Relaxed structures: Pna21 MgSiN2(010) on I-42d CuInSe2(101)

3 cells of MgSiN2(010) on 2 of CuInSe2(101), with [10-1] along [11-1]; the film is strained by +0.4% and −4.8% in the plane and +1.9% along its normal. The learned potential PET-MAD placed the film on the substrate, for up to three pairs of terminations. DFT then relaxed up to 6 Å on each side of the interface, with the rest of the substrate held and the rest of the film rigid, and the same atoms of each slab alone.

The interface (20 Cu, 20 In, 36 Mg, 72 N, 40 Se and 36 Si atoms), relaxed in r2SCAN+rVV10:
224
Lattice="-2.893 6.4874 0 -8.6791 -6.4874 0 0 0 60.48" pbc="T T F"
Se -7.294 -0.687 7.648
Se -1.508 -0.687 7.648
Se -9.864 -3.128 8.816
Se -6.971 3.359 8.816
In -8.242 1.174 9.024
In -2.456 1.174 9.024
In -5.763 -1.331 9.59
In -2.87 5.156 9.59
Se -10.252 0.78 10.551
Se -4.465 0.78 10.551
Cu -8.823 -3.772 10.873
Cu -5.93 2.715 10.873
Se -7.387 -1.92 11.586
Se -4.494 4.567 11.586
Cu -8.661 0.029 12.215
Cu -2.875 0.029 12.215
Se -7.245 1.921 12.742
Se -1.458 1.921 12.742
In -5.786 -2.544 13.537
In -2.893 3.944 13.537
Se -9.951 -0.599 14.184
Se -4.165 -0.599 14.184
In -8.679 -5.142 14.831
In -5.786 1.345 14.831
Se -7.233 -3.12 15.635
Se -4.34 3.367 15.635
Cu -8.679 -1.253 16.126
Cu -2.893 -1.253 16.126
Se -7.407 0.691 16.773
Se -1.621 0.691 16.773
Cu -5.786 -3.852 17.421
Cu -2.893 2.635 17.421
Se -10.126 -1.986 17.912
Se -4.34 -1.986 17.912
In -8.679 -6.451 18.716
In -5.786 0.037 18.716
Se -7.058 -4.506 19.363
Se -4.165 1.981 19.363
In -8.679 -2.562 20.01
In -5.786 3.925 20.01
Se -7.233 -0.54 20.814
Se -1.446 -0.54 20.814
Cu -8.679 1.327 21.305
Cu -2.893 1.327 21.305
Se -4.514 -3.216 21.952
Se -1.621 3.271 21.952
Cu -5.786 -1.272 22.6
Cu -2.893 5.216 22.6
Se -10.126 0.595 23.091
Se -4.34 0.595 23.091
In -8.679 -3.87 23.894
In -5.786 2.617 23.894
Se -7.058 -1.926 24.542
Se -4.165 4.561 24.542
In -8.679 0.018 25.189
In -2.893 0.018 25.189
Se -7.233 2.041 25.993
Se -1.446 2.041 25.993
Cu -5.786 -2.58 26.484
Cu -2.893 3.907 26.484
Se -10.3 -0.636 27.131
Se -4.514 -0.636 27.131
Cu -8.673 -5.185 27.751
Cu -5.779 1.317 27.793
Se -7.27 -3.293 28.197
Se -4.297 3.152 28.318
In -8.671 -1.274 29.071
In -2.908 -1.348 29.051
Se -1.333 0.635 29.623
Se -7.081 0.699 29.744
In -5.914 -3.875 30.335
In -2.776 2.66 30.415
Se -4.388 -1.884 31.149
Cu -11.236 0.153 31.149
Se -10 -1.828 31.236
Cu -5.407 0.296 31.343
Se -7.369 -4.558 32.305
Se -4.171 1.926 32.466
Cu -6.171 3.14 32.576
Cu -8.005 -2.457 32.988
N -8.313 -1.22 34.376
N -1.72 0.554 34.448
Mg -9.448 -4.131 34.474
N -6.449 3.064 34.489
Mg -2.569 -1.516 34.561
Mg -7.281 0.546 34.573
Si -3.317 0.983 34.694
N -4.332 -0.358 34.769
N -2.141 3.914 34.799
Si -9.901 -1.202 34.873
Si -5.123 -3.308 35
N -8.86 1.78 34.966
N -3.658 2.007 36.017
N -10.418 -0.166 36.081
N -5.655 -2.264 36.177
Mg -7.637 -2.075 36.205
Mg -0.866 0.081 36.231
Mg -5.62 2.343 36.239
Si -3.061 3.599 36.231
Si -6.933 -5.044 36.309
Si -5.036 -0.655 36.287
N -8.358 -4.025 36.416
N -6.403 0.407 36.499
N -4.462 4.628 36.456
N -3.97 -0.714 37.691
N -2.07 3.566 37.69
N -8.853 1.403 37.766
Si -9.353 -3.98 37.872
Si -2.595 -1.798 37.885
Si -7.433 0.368 37.906
Mg -3.259 1.234 37.911
Mg -5.215 -3.13 37.986
Mg -10.026 -0.957 37.962
N -8.011 -1.251 38.079
N -1.251 0.902 38.09
N -6.092 3.089 38.101
N -8.524 -3.61 39.338
N -6.588 0.708 39.363
N -4.657 5.032 39.353
Si -7.719 -2.102 39.546
Mg -5.015 -0.588 39.524
Mg -3.098 3.723 39.53
Mg -6.978 -4.925 39.558
Si -0.969 0.055 39.555
Si -5.789 2.221 39.556
N -6.003 -2.439 39.756
N -10.825 -0.277 39.756
N -4.075 1.885 39.756
N -8.414 -1.357 40.986
N -1.663 0.805 40.986
N -6.485 2.968 40.986
Mg -9.37 -3.844 41.205
Si -5.304 -3.182 41.185
Mg -2.619 -1.681 41.205
Si -10.126 -1.02 41.185
Mg -7.441 0.481 41.205
Si -3.375 1.142 41.185
N -4.173 -0.367 41.387
N -8.995 1.796 41.387
N -2.244 3.958 41.387
N -5.6 -2.321 42.642
N -10.422 -0.159 42.642
N -3.671 2.004 42.642
Si -6.946 -5.042 42.842
Mg -7.62 -2.032 42.816
Si -5.017 -0.717 42.842
Mg -0.87 0.131 42.816
Mg -5.691 2.293 42.816
Si -3.088 3.608 42.842
N -8.339 -3.982 43.035
N -6.41 0.343 43.035
N -4.481 4.668 43.035
N -3.999 -0.739 44.273
N -8.821 1.423 44.273
N -2.07 3.585 44.273
Si -9.356 -3.96 44.467
Mg -5.208 -3.113 44.492
Si -2.606 -1.798 44.467
Mg -10.03 -0.951 44.492
Si -7.427 0.364 44.467
Mg -3.28 1.212 44.492
N -8.009 -1.24 44.667
N -1.259 0.923 44.667
N -6.08 3.085 44.667
N -8.512 -3.611 45.921
N -6.583 0.714 45.921
N -4.654 5.038 45.921
Mg -6.957 -4.926 46.102
Si -7.715 -2.102 46.123
Mg -5.029 -0.601 46.102
Si -0.965 0.061 46.123
Si -5.786 2.223 46.123
Mg -3.1 3.724 46.102
N -6.003 -2.439 46.322
N -10.825 -0.277 46.322
N -4.075 1.885 46.322
N -8.414 -1.357 47.552
N -1.663 0.805 47.552
N -6.485 2.968 47.552
Mg -9.37 -3.844 47.771
Si -5.304 -3.182 47.751
Mg -2.619 -1.681 47.771
Si -10.126 -1.02 47.751
Mg -7.441 0.481 47.771
Si -3.375 1.142 47.751
N -4.176 -0.368 47.953
N -8.997 1.794 47.953
N -2.247 3.957 47.953
N -5.597 -2.327 49.208
N -10.418 -0.164 49.208
N -3.668 1.998 49.208
Mg -7.609 -2.031 49.335
Mg -0.858 0.132 49.335
Mg -5.68 2.294 49.335
Si -6.94 -5.047 49.413
Si -5.012 -0.723 49.413
Si -3.083 3.602 49.413
N -8.332 -3.982 49.596
N -6.404 0.343 49.596
N -4.475 4.668 49.596
N -4.001 -0.751 50.843
N -8.823 1.412 50.843
N -2.072 3.574 50.843
Si -9.355 -3.944 51.029
Si -2.605 -1.782 51.029
Si -7.427 0.38 51.029
Mg -5.179 -3.136 51.078
Mg -10.001 -0.973 51.078
Mg -3.25 1.189 51.078
N -8.02 -1.226 51.188
N -1.27 0.937 51.188
N -6.091 3.099 51.188
Si -7.505 -2.301 52.364
Si -0.755 -0.138 52.364
Si -5.577 2.024 52.364
N -8.526 -3.607 52.49
N -6.597 0.718 52.49
N -4.669 5.043 52.49
Mg -6.957 -4.958 52.742
Mg -5.029 -0.633 52.742
Mg -3.1 3.692 52.742
N -5.956 -2.471 52.856
N -10.777 -0.308 52.856
N -4.027 1.854 52.856

The strained slab of Pna21 MgSiN2(010) alone (36 Mg, 72 N and 36 Si atoms), relaxed in r2SCAN+rVV10:
144
Lattice="-2.893 6.4874 0 -8.6791 -6.4874 0 0 0 32" pbc="T T F"
N -8.365 -1.391 6.784
N -1.614 0.771 6.784
N -6.436 2.933 6.784
Mg -9.364 -3.879 6.902
Mg -2.614 -1.717 6.902
Mg -7.436 0.446 6.902
N -4.182 -0.37 7.157
N -9.005 1.793 7.157
N -2.254 3.955 7.157
Si -5.096 -3.386 7.278
Si -9.917 -1.224 7.278
Si -3.167 0.939 7.278
N -5.611 -2.31 8.457
N -10.433 -0.148 8.457
N -3.683 2.015 8.457
Si -6.949 -5.026 8.616
Mg -7.594 -2.054 8.564
Si -5.02 -0.701 8.616
Mg -0.844 0.108 8.564
Mg -5.665 2.271 8.564
Si -3.091 3.624 8.616
N -8.343 -3.989 8.802
N -6.415 0.336 8.802
N -4.486 4.661 8.802
N -3.997 -0.735 10.053
N -8.819 1.427 10.053
N -2.069 3.589 10.053
Si -9.355 -3.965 10.233
Si -2.605 -1.802 10.233
Si -7.427 0.36 10.233
Mg -5.198 -3.11 10.311
Mg -10.02 -0.948 10.311
Mg -3.27 1.215 10.311
N -8.009 -1.248 10.439
N -1.259 0.914 10.439
N -6.08 3.076 10.439
N -8.52 -3.612 11.698
N -6.591 0.712 11.698
N -4.662 5.037 11.698
Mg -6.958 -4.918 11.882
Si -7.718 -2.102 11.9
Mg -5.029 -0.593 11.882
Si -0.968 0.06 11.9
Si -5.79 2.223 11.9
Mg -3.101 3.732 11.882
N -6.003 -2.437 12.104
N -10.824 -0.274 12.104
N -4.074 1.888 12.104
N -8.413 -1.355 13.333
N -1.663 0.808 13.333
N -6.484 2.97 13.333
Si -5.303 -3.18 13.533
Si -10.125 -1.017 13.533
Si -3.375 1.145 13.533
Mg -9.369 -3.841 13.553
Mg -2.618 -1.679 13.553
Mg -7.44 0.484 13.553
N -4.172 -0.364 13.734
N -8.994 1.799 13.734
N -2.244 3.961 13.734
N -5.599 -2.318 14.989
N -10.421 -0.156 14.989
N -3.671 2.007 14.989
Si -6.945 -5.039 15.189
Mg -7.619 -2.029 15.163
Si -5.016 -0.714 15.189
Mg -0.869 0.134 15.163
Mg -5.691 2.296 15.163
Si -3.088 3.611 15.189
N -8.338 -3.979 15.382
N -6.409 0.346 15.382
N -4.481 4.671 15.382
N -3.998 -0.737 16.62
N -8.82 1.426 16.62
N -2.07 3.588 16.62
Si -9.355 -3.958 16.814
Mg -5.208 -3.111 16.84
Si -2.605 -1.795 16.814
Mg -10.03 -0.948 16.84
Si -7.427 0.367 16.814
Mg -3.279 1.214 16.84
N -8.008 -1.237 17.014
N -1.258 0.925 17.014
N -6.08 3.088 17.014
N -8.511 -3.609 18.268
N -6.582 0.716 18.268
N -4.654 5.041 18.268
Mg -6.957 -4.923 18.449
Mg -5.028 -0.598 18.449
Mg -3.099 3.727 18.449
Si -7.714 -2.099 18.471
Si -0.964 0.063 18.471
Si -5.786 2.226 18.471
N -6.003 -2.437 18.669
N -10.824 -0.274 18.669
N -4.074 1.888 18.669
N -8.413 -1.355 19.899
N -1.663 0.808 19.899
N -6.484 2.97 19.899
Mg -9.369 -3.841 20.118
Si -5.303 -3.18 20.098
Mg -2.618 -1.679 20.118
Si -10.125 -1.017 20.098
Mg -7.44 0.484 20.118
Si -3.375 1.145 20.098
N -4.175 -0.365 20.3
N -8.997 1.797 20.3
N -2.246 3.96 20.3
N -5.596 -2.324 21.555
N -10.418 -0.162 21.555
N -3.667 2.001 21.555
Mg -7.608 -2.028 21.682
Mg -0.858 0.134 21.682
Mg -5.679 2.297 21.682
Si -6.94 -5.045 21.76
Si -5.011 -0.72 21.76
Si -3.082 3.605 21.76
N -8.332 -3.979 21.944
N -6.403 0.346 21.944
N -4.474 4.671 21.944
N -4 -0.748 23.19
N -8.822 1.414 23.19
N -2.072 3.577 23.19
Si -9.355 -3.942 23.376
Mg -5.178 -3.133 23.425
Si -2.604 -1.779 23.376
Mg -10 -0.971 23.425
Si -7.426 0.383 23.376
Mg -3.25 1.192 23.425
N -8.019 -1.223 23.535
N -1.269 0.939 23.535
N -6.091 3.102 23.535
Si -7.505 -2.298 24.711
Si -0.754 -0.135 24.711
Si -5.576 2.027 24.711
N -8.525 -3.604 24.837
N -6.597 0.721 24.837
N -4.668 5.046 24.837
Mg -6.957 -4.955 25.09
Mg -5.028 -0.63 25.09
Mg -3.099 3.695 25.09
N -5.955 -2.468 25.203
N -10.777 -0.306 25.203
N -4.026 1.857 25.203

The strained slab of Pna21 MgSiN2(010) alone (36 Mg, 72 N and 36 Si atoms), relaxed in r2SCAN+rVV10:
144
Lattice="-2.893 6.4874 0 -8.6791 -6.4874 0 0 0 32" pbc="T T F"
N -10.024 -1.845 6.728
N -3.274 0.318 6.728
N -8.096 2.48 6.728
Mg -8.02 -2.105 6.899
Mg -1.27 0.057 6.899
Mg -6.091 2.219 6.899
N -9.224 -4.558 7.208
Si -3.655 -1.186 7.243
N -7.295 -0.233 7.208
Si -8.477 0.977 7.243
Si -1.726 3.139 7.243
N -5.367 4.092 7.208
N -4.886 -1.287 8.429
N -9.707 0.875 8.429
N -2.957 3.038 8.429
Si -8.194 -4.534 8.605
Mg -5.592 -3.197 8.574
Mg -10.414 -1.035 8.574
Si -6.266 -0.209 8.604
Mg -3.663 1.128 8.574
Si -4.337 4.116 8.604
N -7.607 -2.929 8.786
N -5.678 1.396 8.786
N -3.75 5.721 8.786
N -9.024 -4.889 10.071
N -7.095 -0.565 10.071
N -5.166 3.76 10.071
Si -7.907 -2.074 10.251
Mg -3.838 -1.421 10.264
Si -1.157 0.089 10.251
Mg -8.659 0.741 10.264
Si -5.978 2.251 10.251
Mg -1.909 2.904 10.264
N -9.627 -1.735 10.445
N -2.876 0.428 10.445
N -7.698 2.59 10.445
N -7.216 -2.825 11.685
N -5.288 1.5 11.685
N -3.359 5.825 11.685
Mg -8.182 -4.663 11.916
Si -5.501 -3.16 11.881
Si -10.323 -0.998 11.881
Mg -6.253 -0.338 11.916
Si -3.572 1.165 11.881
Mg -4.324 3.987 11.916
N -4.701 -1.65 12.089
N -9.522 0.513 12.089
N -2.772 2.675 12.089
N -10.024 -1.858 13.344
N -3.274 0.305 13.344
N -8.095 2.467 13.344
Mg -8.004 -2.147 13.518
Si -3.857 -1.3 13.544
Mg -1.254 0.015 13.518
Si -8.678 0.863 13.544
Mg -6.075 2.178 13.518
Si -1.928 3.025 13.544
N -9.214 -4.522 13.737
N -7.285 -0.197 13.737
N -5.357 4.128 13.737
N -4.875 -1.277 14.975
N -9.697 0.886 14.975
N -2.946 3.048 14.975
Si -8.197 -4.543 15.169
Mg -5.594 -3.228 15.194
Mg -10.415 -1.065 15.194
Si -6.268 -0.218 15.169
Mg -3.665 1.097 15.194
Si -4.34 4.107 15.169
N -7.615 -2.939 15.369
N -5.686 1.386 15.369
N -3.758 5.711 15.369
N -9.041 -4.892 16.623
N -7.112 -0.567 16.623
N -5.184 3.758 16.623
Si -7.909 -2.077 16.825
Mg -3.845 -1.415 16.803
Si -1.159 0.086 16.825
Mg -8.667 0.747 16.803
Si -5.98 2.248 16.825
Mg -1.917 2.909 16.803
N -9.621 -1.739 17.024
N -2.87 0.423 17.024
N -7.692 2.586 17.024
N -7.21 -2.821 18.254
N -5.282 1.503 18.254
N -3.353 5.828 18.254
Mg -8.183 -4.66 18.473
Si -5.498 -3.159 18.453
Si -10.32 -0.996 18.453
Mg -6.255 -0.335 18.473
Si -3.569 1.166 18.453
Mg -4.326 3.99 18.473
N -4.701 -1.65 18.655
N -9.522 0.513 18.655
N -2.772 2.675 18.655
N -10.024 -1.858 19.91
N -3.274 0.305 19.91
N -8.095 2.467 19.91
Mg -8.004 -2.147 20.083
Si -3.857 -1.3 20.109
Mg -1.254 0.015 20.083
Si -8.678 0.863 20.109
Mg -6.075 2.178 20.083
Si -1.928 3.025 20.109
N -9.217 -4.519 20.309
N -7.288 -0.194 20.309
N -5.36 4.131 20.309
N -4.873 -1.271 21.543
N -9.695 0.892 21.543
N -2.945 3.054 21.543
Si -8.197 -4.539 21.74
Mg -5.601 -3.225 21.728
Mg -10.422 -1.062 21.728
Si -6.269 -0.214 21.74
Mg -3.672 1.1 21.728
Si -4.34 4.111 21.74
N -7.618 -2.927 21.923
N -5.689 1.398 21.923
N -3.76 5.723 21.923
N -9.034 -4.887 23.203
N -7.105 -0.562 23.203
N -5.176 3.763 23.203
Si -7.906 -2.07 23.386
Mg -3.822 -1.397 23.404
Si -1.156 0.092 23.386
Mg -8.644 0.766 23.404
Si -5.977 2.255 23.386
Mg -1.894 2.928 23.404
N -9.626 -1.757 23.565
N -2.876 0.406 23.565
N -7.697 2.568 23.565
Si -5.551 -2.93 24.739
Si -10.372 -0.768 24.739
Si -3.622 1.395 24.739
N -7.238 -2.858 24.782
N -5.309 1.467 24.782
N -3.38 5.792 24.782
Mg -8.146 -4.652 25.09
Mg -6.218 -0.328 25.09
Mg -4.289 3.997 25.09
N -4.683 -1.645 25.252
N -9.505 0.517 25.252
N -2.754 2.68 25.252

The interface (20 Cu, 20 In, 36 Mg, 72 N, 40 Se and 36 Si atoms), relaxed in r2SCAN+rVV10:
224
Lattice="-2.893 6.4874 0 -8.6791 -6.4874 0 0 0 60.48" pbc="T T F"
Se -7.294 -0.687 7.528
Se -1.508 -0.687 7.528
Se -9.864 -3.128 8.696
Se -6.971 3.359 8.696
In -8.242 1.174 8.904
In -2.456 1.174 8.904
In -5.763 -1.331 9.47
In -2.87 5.156 9.47
Se -10.252 0.78 10.431
Se -4.465 0.78 10.431
Cu -8.823 -3.772 10.753
Cu -5.93 2.715 10.753
Se -7.387 -1.92 11.466
Se -4.494 4.567 11.466
Cu -8.661 0.029 12.095
Cu -2.875 0.029 12.095
Se -7.245 1.921 12.622
Se -1.458 1.921 12.622
In -5.786 -2.544 13.417
In -2.893 3.944 13.417
Se -9.951 -0.599 14.064
Se -4.165 -0.599 14.064
In -8.679 -5.142 14.711
In -5.786 1.345 14.711
Se -7.233 -3.12 15.515
Se -4.34 3.367 15.515
Cu -8.679 -1.253 16.006
Cu -2.893 -1.253 16.006
Se -7.407 0.691 16.653
Se -1.621 0.691 16.653
Cu -5.786 -3.852 17.301
Cu -2.893 2.635 17.301
Se -10.126 -1.986 17.792
Se -4.34 -1.986 17.792
In -8.679 -6.451 18.596
In -5.786 0.037 18.596
Se -7.058 -4.506 19.243
Se -4.165 1.981 19.243
In -8.679 -2.562 19.89
In -5.786 3.925 19.89
Se -7.233 -0.54 20.694
Se -1.446 -0.54 20.694
Cu -8.679 1.327 21.185
Cu -2.893 1.327 21.185
Se -4.514 -3.216 21.832
Se -1.621 3.271 21.832
Cu -5.786 -1.272 22.48
Cu -2.893 5.216 22.48
Se -10.126 0.595 22.971
Se -4.34 0.595 22.971
In -8.679 -3.87 23.774
In -5.786 2.617 23.774
Se -7.058 -1.926 24.422
Se -4.165 4.561 24.422
In -8.679 0.018 25.069
In -2.893 0.018 25.069
Se -7.233 2.041 25.873
Se -1.446 2.041 25.873
Cu -5.786 -2.58 26.364
Cu -2.893 3.907 26.364
Se -10.3 -0.636 27.011
Se -4.514 -0.636 27.011
Cu -5.768 1.321 27.649
Cu -8.689 -5.196 27.65
Se -7.312 -3.268 28.066
Se -4.297 3.155 28.173
In -2.845 -1.302 28.92
In -8.764 -1.312 28.997
Se -7.183 0.682 29.499
Se -1.271 0.667 29.599
In -5.866 -3.803 30.139
In -2.892 2.595 30.334
Se -4.339 -1.861 31.01
Cu -5.509 0.167 31.006
Se -10.073 -1.914 31.2
Cu -11.19 0.143 31.176
Se -7.201 -4.512 32.189
Se -4.49 1.876 32.181
Cu -6.318 3.268 32.684
Cu -8.285 -2.732 33.097
N -8.672 -1.515 34.43
N -1.73 0.584 34.444
Mg -5.949 -3.527 34.53
Mg -3.769 0.838 34.464
N -6.809 2.751 34.473
Mg -10.745 -1.199 34.579
Si -3.442 -2.204 34.934
N -4.584 -0.982 34.935
Si -1.403 2.115 34.94
N -2.59 3.328 34.946
Si -8.23 -0.034 34.986
N -9.435 1.09 35.043
N -5.088 4.315 36.105
N -8.914 -4.27 36.194
N -7.006 0.011 36.152
Mg -8.242 -2.366 36.33
Si -5.613 -1.059 36.314
Mg -1.509 -0.231 36.298
Mg -6.276 1.934 36.28
Si -3.672 3.257 36.295
Si -7.578 -5.381 36.402
N -6.219 -2.661 36.484
N -11.074 -0.491 36.543
N -4.257 1.649 36.458
N -6.733 -5.015 37.844
N -4.799 -0.701 37.786
N -2.894 3.623 37.796
Si -3.989 0.813 37.946
Si -5.921 -3.503 37.967
Mg -3.228 -2.006 37.975
Si -10.76 -1.358 37.985
Mg -8.066 0.173 37.995
Mg -1.324 2.324 37.988
N -9.033 -1.676 38.173
N -2.273 0.467 38.164
N -7.091 2.635 38.152
N -6.609 -2.741 39.4
N -4.686 1.561 39.389
N -2.761 5.884 39.421
Si -8.327 -2.421 39.602
Mg -5.641 -0.911 39.633
Si -1.581 -0.263 39.605
Si -6.401 1.902 39.598
Mg -3.727 3.399 39.639
Mg -7.588 -5.253 39.657
N -9.131 -3.933 39.812
N -2.381 -1.771 39.812
N -7.203 0.392 39.812
N -8.63 -1.563 41.067
N -1.879 0.6 41.067
N -6.701 2.762 41.067
Mg -5.828 -3.436 41.24
Mg -10.65 -1.273 41.24
Mg -3.899 0.889 41.24
Si -3.225 -2.121 41.266
Si -8.047 0.042 41.266
Si -1.296 2.204 41.266
N -4.618 -1.061 41.46
N -9.44 1.101 41.46
N -2.689 3.264 41.46
N -8.957 -4.306 42.697
N -7.029 0.019 42.697
N -5.1 4.344 42.697
Si -7.564 -5.365 42.891
Mg -8.238 -2.355 42.917
Si -5.635 -1.04 42.891
Mg -1.488 -0.193 42.917
Mg -6.309 1.97 42.917
Si -3.706 3.285 42.891
N -6.217 -2.644 43.091
N -11.039 -0.482 43.091
N -4.288 1.681 43.091
N -6.72 -5.016 44.346
N -4.791 -0.691 44.346
N -2.862 3.634 44.346
Si -5.923 -3.506 44.548
Mg -3.236 -2.005 44.526
Si -10.745 -1.344 44.548
Mg -8.058 0.157 44.526
Si -3.994 0.819 44.548
Mg -1.308 2.32 44.526
N -9.033 -1.681 44.747
N -2.283 0.481 44.747
N -7.104 2.644 44.747
N -6.622 -2.761 45.976
N -4.693 1.563 45.976
N -2.764 5.888 45.976
Mg -7.577 -5.248 46.196
Si -8.334 -2.424 46.176
Mg -5.649 -0.923 46.196
Si -1.583 -0.262 46.176
Si -6.405 1.901 46.176
Mg -3.72 3.402 46.196
N -9.131 -3.933 46.378
N -2.381 -1.771 46.378
N -7.203 0.392 46.378
N -8.63 -1.563 47.632
N -1.879 0.6 47.632
N -6.701 2.762 47.632
Mg -5.828 -3.436 47.806
Si -3.225 -2.121 47.832
Mg -10.65 -1.273 47.806
Si -8.047 0.042 47.832
Mg -3.899 0.889 47.806
Si -1.296 2.204 47.832
N -4.615 -1.064 48.031
N -9.437 1.098 48.031
N -2.686 3.261 48.031
N -8.959 -4.312 49.266
N -7.03 0.013 49.266
N -5.101 4.338 49.266
Si -7.564 -5.369 49.463
Mg -8.231 -2.358 49.451
Si -5.635 -1.044 49.463
Mg -1.481 -0.196 49.451
Mg -6.303 1.967 49.451
Si -3.706 3.281 49.463
N -6.214 -2.656 49.646
N -11.036 -0.493 49.646
N -4.285 1.669 49.646
N -6.727 -5.021 50.926
N -4.798 -0.696 50.926
N -2.87 3.629 50.926
Si -5.926 -3.513 51.108
Mg -3.259 -2.024 51.126
Si -10.748 -1.351 51.108
Mg -8.081 0.139 51.126
Si -3.997 0.812 51.108
Mg -1.33 2.301 51.126
N -9.028 -1.663 51.287
N -2.277 0.499 51.287
N -7.099 2.661 51.287
Si -8.281 -2.653 52.462
N -6.594 -2.725 52.504
Si -1.531 -0.49 52.462
N -4.666 1.6 52.504
Si -6.353 1.672 52.462
N -2.737 5.925 52.504
Mg -7.614 -5.255 52.813
Mg -5.685 -0.93 52.813
Mg -3.757 3.394 52.813
N -9.149 -3.938 52.975
N -2.399 -1.775 52.975
N -7.22 0.387 52.975
